Relaxed structures from a DFT study of interstitial H in amorphous In-Ga-Zn oxide (In:Ga:Zn = 3:2:1)

They can include metastable forms and reference structures, such as a clean host or a free molecule. Learned potentials proposed many of the starting structures, and made any amorphous part.

A periodic cell (Ga24HIn36O102Zn12, charge -1), relaxed in r2SCAN:
175
Lattice="12.9798 0 0 0 12.9798 0 0 0 12.9798" pbc="T T T"
O 2.345 3.283 0.007
O 1.83 6.71 0.098
O 3.61 11.191 0.141
O 4.47 4.976 0.259
Ga 9.993 1.043 0.541
In 8.163 7.583 0.492
In 8.094 3.331 0.572
O 0.435 9.224 0.555
In 10.933 5.04 0.664
O 8.146 1.095 0.781
In 4.52 2.941 0.773
O 4.254 8.549 0.784
O 8.912 5.389 1.034
Ga 0.919 3.73 1.101
Zn 4.028 12.945 1.097
O 10.174 2.81 1.197
O 12.035 6.796 1.187
O 11.124 12.762 1.209
In 9.835 10.791 1.34
Ga 5.703 5.85 1.404
In 0.212 0.406 1.5
Zn 2.859 7.462 1.57
Ga 4.653 10.094 1.67
O 9.447 8.672 1.784
O 0.767 11.415 1.849
O 0.061 2.366 2.019
O 2.387 0.46 2.082
O 6.699 4.202 2.076
O 5.347 11.819 2.05
O 5.397 1.465 2.151
O 7.001 6.972 2.243
In 7.069 0.115 2.352
O 1.558 4.893 2.431
O 4.285 6.346 2.571
In 0.032 9.457 2.638
O 8.395 11.512 2.701
O 3.977 3.469 2.768
O 11.495 4.764 2.84
O 3.17 10.384 2.907
O 11.146 10.423 2.91
In 0.047 6.242 3.027
O 1.535 7.852 2.951
In 11.267 2.737 3.121
In 8.132 5.353 3.204
O 5.773 9.511 3.176
Ga 3.208 5.025 3.31
In 3.329 1.637 3.51
Zn 6.102 2.824 3.54
Ga 10.093 8.203 3.49
Ga 1.739 11.853 3.457
O 10.309 0.908 3.756
O 11.924 7.966 3.847
O 0.107 0.065 3.885
In 5.73 7.558 3.984
O 7.426 1.309 4.16
O 9.538 6.516 4.199
In 7.532 10.226 4.164
In 4.588 11.35 4.165
In 11.214 12.031 4.152
O 9.328 3.661 4.282
O 0.893 10.423 4.371
H 6.699 6.197 4.601
In 2.474 9.041 4.584
O 2.994 12.74 4.584
Ga 9.071 1.827 4.737
O 1.824 2.436 4.811
Zn 10.905 5.168 4.791
O 9.161 9.146 4.792
O 3.914 7.628 4.902
O 6.418 11.85 4.864
O 4.768 1.803 5.048
O 6.669 4.029 5.024
Ga 0.383 1.379 5.155
O 3.212 4.93 5.152
O 12.929 5.569 5.169
O 12.004 2.603 5.258
Zn 12.662 7.506 5.694
O 6.587 8.706 5.699
O 3.839 10.31 5.797
In 6.339 0.568 6.03
In 1.354 4.134 6.072
Zn 8.363 7.826 6.086
O 11.096 11.479 6.139
In 4.947 3.652 6.19
O 1.462 8.036 6.194
Zn 3.053 1.095 6.291
In 8.297 4.139 6.39
O 9.302 1.963 6.579
In 3.368 6.646 6.584
O 10.429 4.762 6.742
O 1.008 0.619 6.783
O 11.12 7.771 6.843
O 7.874 6.138 6.926
O 3.19 2.94 7.141
O 6.359 2.263 7.182
O 4.396 0.024 7.324
In 11.238 2.848 7.344
Ga 5.759 8.791 7.331
Ga 4.208 11.169 7.344
O 7.839 12.537 7.256
In 12.541 12.224 7.474
Zn 1.447 9.314 7.573
In 10.636 9.754 7.552
O 4.979 5.262 7.656
O 2.045 5.483 7.659
O 8.566 9.293 7.66
O 0.33 3.138 7.769
Ga 10.829 6.245 7.828
O 4.038 8.222 7.799
Ga 9.468 0.278 7.896
O 5.877 10.551 7.939
O 11.278 0.822 8.095
O 12.733 10.236 8.102
Ga 6.619 5.924 8.307
O 2.723 10.639 8.33
Ga 7.784 10.952 8.256
O 7.954 3.906 8.492
Ga 0.96 1.702 8.742
O 6.484 7.768 8.697
O 9.777 11.519 8.668
Ga 7.186 2.249 8.804
In 3.084 4.074 8.899
O 12.144 5.767 8.991
Zn 0.937 6.388 9.02
Zn 4.357 0.91 9.085
O 9.616 6.631 9.193
O 8.658 1.206 9.335
O 1.431 8.215 9.272
O 0.73 12.802 9.292
O 2.671 1.929 9.519
O 10.719 3.334 9.511
In 8.26 8.283 9.647
O 10.683 9.009 9.712
Ga 2.125 11.661 9.717
In 3.444 8.498 9.783
O 5.875 1.669 9.908
In 9.048 4.818 10.139
O 7.111 5.705 10.121
O 7.831 10.347 10.096
In 12.78 9.492 10.196
O 1.459 4.919 10.308
O 3.631 12.465 10.356
O 0.227 2.12 10.528
Ga 9.751 2.084 10.514
In 12.414 4.239 10.616
Zn 10.008 10.826 10.582
O 4.082 4.164 10.651
Ga 10.696 7.265 10.789
O 4.741 9.632 10.937
O 1.641 10.377 10.933
In 12.374 0.182 11.051
O 4.116 7.042 11.129
O 11.864 11.195 11.074
O 12.426 7.717 11.293
O 10.702 5.458 11.448
O 8.739 3.258 11.499
In 5.801 4.925 11.458
Ga 4.554 11.365 11.52
In 2.274 1.694 11.604
O 9.072 7.812 11.574
O 10.575 1.007 11.714
Zn 6.029 1.188 11.756
In 2.8 5.371 11.887
Ga 7.411 10.736 11.887
O 6.189 12.144 11.891
Ga 5.237 8.196 12.214
O 1.009 0.105 12.448
O 9.139 11.096 12.406
O 4.121 1.209 12.54
O 6.269 3.056 12.491
O 6.349 6.627 12.707
O 12.685 4.235 12.797
O 6.769 9.259 12.775
Ga 0.193 7.503 12.946
In 1.532 10.893 12.951

A periodic cell (Ga24HIn36O102Zn12, charge -1), relaxed in HSE06:
175
Lattice="12.9798 0 0 0 12.9798 0 0 0 12.9798" pbc="T T T"
O 1.827 6.712 0.086
O 3.603 11.202 0.151
O 4.473 4.966 0.254
Ga 10 1.053 0.532
In 8.146 7.598 0.475
In 8.1 3.331 0.561
O 0.448 9.228 0.575
In 10.938 5.038 0.663
O 8.156 1.103 0.783
In 4.525 2.942 0.778
O 4.251 8.566 0.795
O 8.922 5.378 1.021
Ga 0.913 3.731 1.096
Zn 4.026 12.95 1.115
O 10.17 2.81 1.199
O 12.048 6.779 1.181
O 11.132 12.776 1.191
In 9.82 10.797 1.348
Ga 5.706 5.844 1.402
In 0.214 0.405 1.509
Zn 2.855 7.458 1.569
Ga 4.646 10.098 1.698
O 9.453 8.673 1.759
O 0.78 11.426 1.849
O 0.058 2.36 2.009
O 2.39 0.475 2.099
O 5.409 1.471 2.145
O 6.715 4.203 2.079
O 5.342 11.818 2.077
O 7.004 6.973 2.224
In 7.066 0.124 2.334
O 1.557 4.895 2.424
O 4.285 6.332 2.567
In 0.029 9.465 2.645
O 8.357 11.504 2.676
O 3.966 3.457 2.763
O 11.513 4.748 2.829
O 3.174 10.386 2.929
O 11.152 10.457 2.897
In 0.048 6.242 3.02
O 1.528 7.853 2.956
In 11.271 2.728 3.111
In 8.155 5.365 3.16
O 5.768 9.494 3.186
Ga 3.206 5.014 3.308
In 3.322 1.642 3.527
Ga 10.082 8.188 3.466
Ga 1.743 11.855 3.463
Zn 6.112 2.822 3.551
O 10.322 0.902 3.768
O 11.914 7.971 3.825
O 0.115 0.068 3.894
In 5.727 7.544 3.99
In 7.512 10.228 4.144
O 7.432 1.285 4.158
O 9.554 6.499 4.16
In 4.576 11.348 4.189
In 11.24 12.033 4.167
O 9.324 3.659 4.271
O 0.898 10.417 4.356
H 6.707 6.173 4.566
In 2.47 9.032 4.591
O 2.996 12.741 4.581
Ga 9.074 1.829 4.728
O 9.122 9.129 4.744
O 1.828 2.434 4.836
Zn 10.915 5.154 4.777
O 3.911 7.621 4.903
O 6.401 11.823 4.897
O 4.767 1.798 5.05
O 6.669 3.997 5.064
O 3.204 4.926 5.149
Ga 0.383 1.382 5.166
O 12 2.598 5.247
O 12.938 5.572 5.156
Zn 12.664 7.512 5.678
O 6.569 8.684 5.708
O 3.811 10.314 5.807
In 6.344 0.562 6.02
In 1.366 4.145 6.071
Zn 8.351 7.841 6.084
O 11.134 11.453 6.135
In 4.961 3.63 6.219
O 1.46 8.051 6.2
Zn 3.049 1.091 6.302
In 8.318 4.157 6.374
O 9.297 1.976 6.566
In 3.397 6.633 6.584
O 10.446 4.765 6.74
O 0.993 0.604 6.78
O 7.893 6.139 6.922
O 11.138 7.779 6.857
O 6.317 2.214 7.209
O 3.205 2.943 7.164
O 4.375 0.006 7.337
In 11.24 2.848 7.328
O 7.842 12.541 7.252
Ga 5.773 8.781 7.35
Ga 4.205 11.155 7.356
In 12.534 12.23 7.487
O 5.002 5.279 7.622
Zn 1.439 9.309 7.597
O 8.585 9.306 7.647
In 10.651 9.757 7.565
O 0.334 3.123 7.748
O 2.061 5.486 7.658
Ga 10.84 6.248 7.83
O 4.06 8.196 7.816
Ga 9.462 0.287 7.894
O 5.882 10.543 7.935
O 11.267 0.827 8.059
O 12.732 10.25 8.128
Ga 7.792 10.956 8.243
Ga 6.634 5.923 8.297
O 2.735 10.622 8.363
O 7.966 3.891 8.463
O 6.526 7.763 8.703
O 9.778 11.526 8.653
Ga 0.952 1.709 8.761
Ga 7.187 2.247 8.799
In 3.059 4.068 8.909
O 12.15 5.775 8.999
Zn 0.946 6.389 9.023
Zn 4.358 0.913 9.09
O 9.622 6.624 9.193
O 8.664 1.215 9.332
O 1.433 8.22 9.3
O 0.729 12.813 9.295
O 2.66 1.938 9.545
O 10.726 3.337 9.506
In 8.295 8.302 9.633
O 10.67 9.012 9.712
Ga 2.118 11.664 9.725
In 3.446 8.495 9.779
O 5.881 1.672 9.911
In 9.047 4.812 10.122
O 7.103 5.652 10.104
O 7.84 10.355 10.085
In 12.765 9.508 10.21
O 1.455 4.916 10.316
O 3.619 12.468 10.367
O 0.215 2.121 10.529
Ga 9.757 2.092 10.508
O 4.085 4.216 10.627
In 12.409 4.245 10.62
Zn 9.997 10.842 10.579
Ga 10.691 7.257 10.797
O 4.709 9.638 10.946
O 1.6 10.412 10.952
In 12.381 0.188 11.07
O 4.096 7.064 11.141
O 11.848 11.217 11.051
O 12.402 7.752 11.314
O 10.703 5.455 11.442
O 8.746 3.265 11.489
In 5.804 4.92 11.463
Ga 4.542 11.368 11.528
In 2.268 1.697 11.62
O 9.06 7.798 11.562
O 10.579 1.016 11.705
Zn 6.016 1.192 11.753
In 2.806 5.38 11.883
Ga 7.406 10.733 11.876
O 6.181 12.132 11.892
Ga 5.22 8.202 12.221
O 9.127 11.082 12.416
O 1.005 0.122 12.458
O 6.273 3.066 12.498
O 4.115 1.222 12.553
O 6.336 6.624 12.703
O 6.768 9.247 12.746
O 12.671 4.223 12.795
O 2.337 3.289 12.978
Ga 0.195 7.515 12.952
In 1.54 10.894 12.966

A periodic cell (Ga24In36O102Zn12), relaxed in r2SCAN:
174
Lattice="12.9798 0 0 0 12.9798 0 0 0 12.9798" pbc="T T T"
O 2.344 3.292 0.025
O 1.851 6.74 0.081
O 3.603 11.199 0.139
O 4.482 4.984 0.298
Ga 10.01 1.075 0.544
In 8.07 3.305 0.537
In 8.227 7.563 0.514
O 0.431 9.228 0.558
In 10.929 5.036 0.676
O 8.163 1.107 0.774
In 4.535 2.937 0.751
O 4.259 8.562 0.841
Ga 0.914 3.731 1.118
O 8.912 5.442 1.083
Zn 4.018 12.974 1.076
O 10.166 2.842 1.223
O 12.038 6.794 1.19
O 11.135 12.784 1.2
In 9.852 10.826 1.326
In 0.216 0.415 1.513
Ga 5.714 5.774 1.522
Zn 2.841 7.473 1.584
Ga 4.607 10.156 1.655
O 9.38 8.681 1.844
O 0.773 11.422 1.854
O 0.067 2.374 2.046
O 6.726 4.136 2.038
O 5.332 11.858 2.048
O 2.394 0.467 2.098
O 5.389 1.484 2.139
In 7.065 0.148 2.327
O 1.53 4.908 2.445
O 4.257 6.342 2.608
O 6.943 6.8 2.627
In 0.029 9.467 2.639
O 8.39 11.546 2.649
O 3.963 3.487 2.752
O 11.445 4.785 2.886
O 3.166 10.406 2.931
O 11.144 10.435 2.897
In 0.022 6.256 3.044
O 1.524 7.867 2.973
In 11.284 2.743 3.15
O 5.786 9.565 3.145
In 8.224 5.204 3.23
Ga 3.17 5.015 3.331
In 3.352 1.651 3.512
Zn 6.105 2.853 3.548
Ga 10.069 8.18 3.525
Ga 1.762 11.869 3.458
O 10.355 0.892 3.78
O 0.136 0.078 3.896
In 5.599 7.649 3.941
O 11.902 7.972 3.86
In 7.572 10.239 4.086
O 7.439 1.346 4.15
In 4.618 11.379 4.16
In 11.273 12.008 4.181
O 9.321 3.624 4.344
O 9.493 6.511 4.276
O 0.879 10.45 4.377
In 2.448 9.067 4.616
O 3.028 12.761 4.599
Ga 9.101 1.771 4.763
O 9.161 9.177 4.805
O 1.863 2.427 4.861
O 6.639 4.324 4.883
Zn 10.914 5.185 4.852
O 3.861 7.599 4.923
O 6.464 11.842 4.861
O 4.839 1.873 5.013
Ga 0.403 1.379 5.177
O 3.195 4.922 5.175
O 12.927 5.588 5.188
O 12.046 2.632 5.271
O 6.569 8.484 5.646
Zn 12.651 7.527 5.717
O 3.89 10.284 5.764
In 6.359 0.582 6.021
In 4.96 3.72 6.145
In 1.32 4.136 6.083
Zn 8.426 7.791 6.077
O 1.454 8.04 6.223
O 11.114 11.47 6.164
Zn 3.056 1.106 6.298
In 8.248 4.118 6.382
O 9.354 1.921 6.595
In 3.338 6.637 6.623
O 1.012 0.616 6.807
O 10.415 4.744 6.768
O 11.081 7.757 6.836
O 7.861 6.119 6.905
O 6.576 2.409 7.009
O 3.299 2.903 7.177
O 4.47 0.028 7.269
Ga 5.778 8.727 7.296
Ga 4.238 11.162 7.312
O 7.817 12.56 7.29
In 11.244 2.839 7.364
In 12.555 12.207 7.506
Zn 1.49 9.301 7.624
In 10.633 9.744 7.57
O 4.995 5.263 7.67
O 2.04 5.449 7.684
O 8.553 9.278 7.65
O 0.338 3.139 7.78
Ga 10.821 6.233 7.842
O 4.036 8.227 7.797
Ga 9.472 0.282 7.912
O 5.899 10.497 7.867
O 11.296 0.813 8.147
O 12.743 10.207 8.124
Ga 7.781 10.944 8.249
Ga 6.66 5.88 8.338
O 2.706 10.716 8.251
O 7.901 3.996 8.534
O 6.475 7.736 8.694
O 9.759 11.514 8.673
Ga 0.942 1.692 8.754
Ga 7.192 2.293 8.751
In 3.108 4.048 8.913
Zn 4.312 0.901 9.044
O 12.147 5.799 9.012
Zn 0.952 6.389 9.056
O 9.608 6.635 9.2
O 8.656 1.261 9.318
O 1.521 8.196 9.318
O 0.731 12.798 9.315
O 2.655 1.918 9.527
O 10.716 3.361 9.514
In 8.238 8.272 9.661
O 10.69 9.011 9.716
Ga 2.14 11.656 9.702
O 5.856 1.68 9.792
In 3.55 8.391 9.814
O 7.808 10.333 10.092
In 9.046 4.845 10.186
O 7.129 5.779 10.202
In 12.798 9.496 10.211
O 1.46 4.912 10.332
O 3.664 12.442 10.319
O 0.217 2.126 10.539
Ga 9.764 2.097 10.51
In 12.411 4.247 10.627
Zn 10.014 10.815 10.584
O 4.081 4.167 10.679
Ga 10.709 7.278 10.781
O 1.645 10.398 10.932
O 4.744 9.602 10.986
In 12.367 0.177 11.06
O 11.864 11.188 11.095
O 4.262 6.98 11.199
O 12.442 7.719 11.29
O 8.774 3.271 11.519
In 5.767 5.024 11.499
O 10.71 5.475 11.47
Ga 4.556 11.356 11.512
In 2.243 1.712 11.608
O 9.088 7.816 11.584
O 10.576 1.02 11.715
Zn 5.98 1.214 11.657
In 2.782 5.327 11.93
Ga 7.413 10.742 11.884
O 6.186 12.152 11.872
Ga 5.279 8.204 12.306
O 6.254 3.065 12.427
O 9.145 11.089 12.395
O 1.003 0.118 12.461
O 4.108 1.215 12.506
O 12.684 4.236 12.814
O 6.809 9.253 12.796
O 6.399 6.64 12.928
Ga 0.196 7.506 12.948
In 1.513 10.908 12.944

A periodic cell (Ga24HIn36O102Zn12, charge +1), relaxed in r2SCAN:
175
Lattice="12.9798 0 0 0 12.9798 0 0 0 12.9798" pbc="T T T"
O 2.36 3.305 0.032
O 1.853 6.692 0.123
O 3.63 11.207 0.117
O 4.519 4.979 0.312
In 8.073 3.276 0.546
In 8.229 7.606 0.498
Ga 10.04 1.088 0.564
O 0.483 9.216 0.565
In 4.512 2.926 0.717
In 10.944 5.037 0.66
O 8.197 1.108 0.792
O 4.275 8.555 0.851
O 8.927 5.456 1.041
Ga 0.947 3.757 1.133
Zn 4.049 12.974 1.075
O 12.046 6.793 1.191
O 11.164 12.797 1.224
O 10.191 2.857 1.252
In 9.89 10.838 1.308
In 0.245 0.414 1.538
Ga 5.742 5.768 1.539
Zn 2.859 7.464 1.596
Ga 4.624 10.163 1.632
O 9.383 8.706 1.848
O 0.81 11.419 1.856
O 5.365 11.846 2.035
O 2.423 0.461 2.121
O 5.392 1.454 2.069
O 0.127 2.385 2.07
O 6.794 4.125 2.127
In 7.088 0.132 2.316
O 1.527 4.892 2.513
O 4.275 6.323 2.621
O 6.968 6.794 2.631
In 0.077 9.483 2.642
O 3.967 3.477 2.735
O 8.46 11.577 2.655
O 11.388 4.819 2.916
O 3.2 10.405 2.932
O 11.172 10.433 2.893
In 0.022 6.277 3.039
O 1.547 7.865 2.985
In 8.37 5.269 3.139
O 5.823 9.572 3.135
In 11.356 2.773 3.154
Zn 6.085 2.798 3.432
Ga 3.193 5.003 3.365
In 3.364 1.656 3.54
Ga 10.109 8.258 3.528
Ga 1.812 11.862 3.454
O 10.429 0.958 3.819
O 0.161 0.082 3.897
In 5.599 7.667 3.918
O 11.931 8.003 3.859
O 7.474 1.401 4.106
In 7.614 10.253 4.055
In 4.663 11.363 4.154
In 11.283 12.017 4.176
O 9.505 6.587 4.303
O 9.24 3.7 4.429
O 0.93 10.453 4.389
In 2.485 9.051 4.63
O 3.082 12.761 4.611
Ga 9.123 1.811 4.745
O 9.199 9.232 4.821
O 6.517 11.889 4.793
O 4.964 1.971 4.92
Zn 10.903 5.252 4.884
O 3.871 7.546 4.927
O 1.943 2.382 4.986
O 6.526 4.626 5.025
Ga 0.43 1.36 5.191
O 3.175 4.85 5.215
O 12.899 5.642 5.179
O 12.169 2.723 5.284
H 6.67 5.468 5.516
O 6.597 8.434 5.633
Zn 12.663 7.586 5.715
O 3.962 10.247 5.754
In 6.394 0.594 5.998
In 1.193 4.156 6.025
Zn 8.464 7.789 6.061
In 4.929 3.664 6.21
O 1.476 8.024 6.233
O 11.123 11.479 6.159
Zn 2.995 1.002 6.341
In 8.372 4.057 6.48
O 9.422 1.939 6.583
In 3.341 6.599 6.639
O 1.009 0.569 6.806
O 10.472 4.751 6.801
O 7.803 6.068 6.835
O 11.078 7.755 6.823
O 6.7 2.448 6.949
O 4.536 0.008 7.2
Ga 5.788 8.704 7.269
Ga 4.277 11.152 7.303
O 7.845 12.564 7.279
O 3.561 2.649 7.394
In 11.289 2.834 7.403
In 12.562 12.182 7.519
Zn 1.522 9.3 7.624
O 8.57 9.262 7.645
In 10.642 9.741 7.564
O 4.991 5.257 7.672
O 2.035 5.365 7.659
O 0.381 3.114 7.804
O 4.043 8.213 7.788
O 5.931 10.472 7.849
Ga 9.499 0.271 7.919
Ga 10.866 6.251 7.866
O 12.755 10.183 8.117
O 11.32 0.808 8.157
O 2.707 10.752 8.201
Ga 7.797 10.935 8.236
Ga 6.662 5.856 8.352
O 7.907 4.007 8.583
Ga 7.211 2.289 8.744
O 6.492 7.714 8.666
O 9.781 11.505 8.671
Ga 0.898 1.676 8.832
Zn 4.276 1.034 8.926
In 3.071 4.002 8.941
O 12.182 5.808 9.028
Zn 0.993 6.376 9.051
O 9.612 6.626 9.187
O 8.682 1.273 9.309
O 1.554 8.184 9.313
O 0.722 12.786 9.339
O 10.728 3.37 9.522
O 2.597 1.918 9.605
O 5.853 1.692 9.748
In 8.239 8.263 9.653
O 10.718 8.997 9.708
Ga 2.176 11.673 9.683
In 3.583 8.388 9.81
O 7.826 10.327 10.083
In 9.059 4.862 10.225
O 7.143 5.801 10.217
In 12.83 9.491 10.207
O 3.717 12.455 10.245
O 1.473 4.905 10.341
Ga 9.781 2.1 10.521
O 0.165 2.116 10.587
In 12.423 4.253 10.646
Zn 10.027 10.788 10.583
O 4.101 4.179 10.679
Ga 10.731 7.295 10.779
O 1.675 10.411 10.913
O 4.764 9.606 10.982
In 12.355 0.145 11.096
O 11.874 11.155 11.121
O 4.272 6.983 11.211
O 12.467 7.722 11.297
O 8.809 3.277 11.544
In 5.789 5.025 11.508
O 10.737 5.49 11.471
Ga 4.571 11.376 11.472
Zn 5.952 1.214 11.61
O 9.102 7.818 11.573
O 10.568 1.008 11.73
In 2.215 1.698 11.654
In 2.814 5.342 11.925
Ga 7.423 10.753 11.872
O 6.201 12.163 11.855
Ga 5.29 8.209 12.31
O 6.265 3.057 12.432
O 9.158 11.083 12.389
O 1.002 0.106 12.485
O 4.1 1.203 12.486
O 12.702 4.232 12.834
O 6.819 9.265 12.794
O 6.415 6.644 12.94
In 1.541 10.902 12.934
Ga 0.217 7.501 12.954

A periodic cell (Ga24HIn36O102Zn12, charge +1), relaxed in HSE06:
175
Lattice="12.9798 0 0 0 12.9798 0 0 0 12.9798" pbc="T T T"
O 2.357 3.317 0.031
O 1.86 6.712 0.102
O 3.626 11.222 0.131
O 4.525 4.981 0.317
Ga 10.047 1.107 0.548
In 8.073 3.279 0.531
In 8.249 7.613 0.452
O 0.486 9.23 0.576
In 4.525 2.939 0.728
In 10.95 5.043 0.658
O 8.206 1.122 0.781
O 4.279 8.578 0.865
O 8.942 5.474 1.034
Zn 4.046 0.007 1.097
Ga 0.94 3.759 1.133
O 10.183 2.866 1.249
O 12.063 6.782 1.183
O 11.168 12.816 1.199
In 9.883 10.854 1.305
In 0.244 0.413 1.544
Ga 5.747 5.768 1.559
Zn 2.858 7.465 1.597
Ga 4.609 10.18 1.657
O 9.389 8.702 1.815
O 0.821 11.431 1.851
O 2.424 0.478 2.14
O 5.406 1.47 2.063
O 0.116 2.381 2.052
O 6.815 4.121 2.117
O 5.361 11.855 2.064
In 7.082 0.154 2.285
O 1.527 4.899 2.504
O 4.262 6.318 2.622
In 0.065 9.496 2.641
O 8.421 11.581 2.606
O 3.962 3.47 2.738
O 6.94 6.754 2.7
O 11.413 4.803 2.903
O 11.172 10.474 2.876
In 0.024 6.282 3.03
O 1.532 7.878 2.981
O 3.2 10.416 2.952
In 11.357 2.765 3.142
In 8.389 5.265 3.112
O 5.813 9.571 3.151
Zn 6.096 2.801 3.448
Ga 3.189 4.996 3.367
Ga 10.087 8.233 3.502
Ga 1.816 11.869 3.454
In 3.362 1.663 3.558
O 10.44 0.953 3.828
O 11.916 8.012 3.834
O 0.165 0.09 3.889
In 5.576 7.676 3.936
In 7.603 10.279 4.008
O 7.477 1.372 4.104
In 4.654 11.36 4.181
In 11.315 12.019 4.189
O 9.524 6.564 4.271
O 9.239 3.697 4.409
O 0.924 10.457 4.368
In 2.464 9.053 4.638
O 3.086 12.764 4.606
Ga 9.122 1.813 4.731
O 9.137 9.202 4.762
O 6.502 11.856 4.833
O 4.961 1.96 4.927
Zn 10.915 5.234 4.871
O 3.841 7.545 4.922
O 1.941 2.389 4.996
O 6.534 4.535 5.058
Ga 0.431 1.365 5.189
O 3.176 4.844 5.217
O 12.915 5.642 5.167
O 12.165 2.719 5.27
H 6.653 5.408 5.48
Zn 12.663 7.591 5.694
O 6.551 8.38 5.665
O 3.924 10.254 5.765
In 6.392 0.58 5.999
In 1.204 4.162 6.023
Zn 8.427 7.792 6.051
In 4.932 3.63 6.24
O 1.469 8.044 6.244
O 11.162 11.445 6.15
Zn 2.983 0.98 6.352
In 8.386 4.05 6.474
O 9.41 1.966 6.567
In 3.354 6.591 6.636
O 1.001 0.536 6.77
O 10.492 4.75 6.796
O 7.813 6.045 6.825
O 11.101 7.762 6.834
O 6.684 2.409 6.965
O 4.528 12.971 7.21
Ga 5.792 8.681 7.305
Ga 4.277 11.137 7.315
O 7.848 12.562 7.278
O 3.559 2.637 7.423
In 11.289 2.829 7.384
In 12.561 12.191 7.522
O 8.589 9.269 7.626
In 10.66 9.739 7.572
O 5.004 5.25 7.654
O 2.048 5.362 7.659
Zn 1.518 9.297 7.657
O 0.381 3.089 7.782
O 4.06 8.171 7.821
O 5.932 10.455 7.85
Ga 9.492 0.268 7.924
Ga 10.874 6.25 7.86
O 11.304 0.807 8.107
O 12.76 10.204 8.145
O 2.724 10.736 8.239
Ga 7.803 10.929 8.219
Ga 6.676 5.841 8.343
O 7.927 3.987 8.565
Ga 7.217 2.28 8.743
O 6.539 7.696 8.677
O 9.785 11.501 8.653
Zn 4.277 1.042 8.932
Ga 0.897 1.704 8.873
In 3.071 4.006 8.949
O 12.177 5.838 9.051
Zn 1 6.375 9.057
O 9.615 6.612 9.177
O 8.692 1.274 9.31
O 1.563 8.185 9.345
O 0.724 12.814 9.333
O 10.744 3.37 9.516
O 2.594 1.941 9.639
In 8.281 8.278 9.628
O 10.713 8.994 9.698
Ga 2.165 11.683 9.69
O 5.862 1.687 9.751
In 3.583 8.377 9.826
O 7.836 10.328 10.066
In 9.058 4.858 10.213
O 7.134 5.743 10.207
In 12.815 9.512 10.221
O 1.468 4.904 10.35
O 3.696 12.467 10.268
Ga 9.791 2.111 10.512
O 0.157 2.124 10.603
Zn 10.019 10.801 10.573
O 4.1 4.229 10.668
In 12.419 4.263 10.655
Ga 10.744 7.278 10.759
O 1.634 10.449 10.93
O 4.728 9.613 10.997
In 12.367 0.154 11.116
O 11.86 11.183 11.093
O 4.284 6.997 11.231
O 12.451 7.759 11.314
O 8.819 3.283 11.537
In 5.783 5.042 11.523
O 10.738 5.484 11.464
O 9.108 7.799 11.54
Ga 4.559 11.382 11.481
Zn 5.942 1.224 11.611
O 10.579 1.021 11.718
In 2.221 1.704 11.677
In 2.812 5.342 11.931
Ga 7.421 10.75 11.852
O 6.196 12.151 11.853
Ga 5.286 8.22 12.326
O 6.266 3.075 12.434
O 9.151 11.068 12.389
O 1.004 0.124 12.494
O 4.099 1.223 12.508
O 12.695 4.233 12.836
O 6.834 9.249 12.754
In 1.551 10.907 12.947
O 6.423 6.65 12.972
Ga 0.222 7.518 12.957
